Relaxed surfaces of GeN2 (Pa-3)

Miller indices refer to the conventional cell with roughly a = 4.7 Å. A slab's termination, or an adsorbate's site, needn't be the most stable one. Unless it was free, the lattice is the bulk crystal's, which may come from another functional.

A (100) slab (12 Ge and 24 N atoms), relaxed in r2SCAN:
36
Lattice="4.6783 0 0 0 4.6783 0 0 0 26.4348" pbc="T T F"
N 1.896 0.487 6.897
N 0.443 2.826 6.897
Ge 2.242 2.3 7.426
Ge 0.097 4.639 7.426
N 4.255 1.939 7.673
N 2.763 4.278 7.673
N 1.917 1.918 9.303
N 0.422 4.257 9.303
Ge 4.662 2.326 9.694
Ge 2.355 4.665 9.694
N 4.262 0.414 10.138
N 2.755 2.753 10.138
N 1.923 0.41 11.622
N 0.416 2.749 11.622
Ge 2.335 2.33 12.052
Ge 0.004 4.669 12.052
N 4.257 1.911 12.466
N 2.76 4.25 12.466
N 1.918 1.911 13.969
N 0.421 4.25 13.969
Ge 4.675 2.33 14.382
Ge 2.343 4.669 14.382
N 4.262 0.41 14.812
N 2.755 2.749 14.812
N 1.923 0.414 16.297
N 0.416 2.753 16.297
Ge 2.323 2.326 16.741
Ge 0.016 4.665 16.741
N 4.256 1.918 17.131
N 2.761 4.257 17.131
N 1.916 1.939 18.762
N 0.423 4.278 18.762
Ge 4.581 2.3 19.009
Ge 2.436 4.639 19.009
N 4.235 0.487 19.537
N 2.782 2.826 19.537
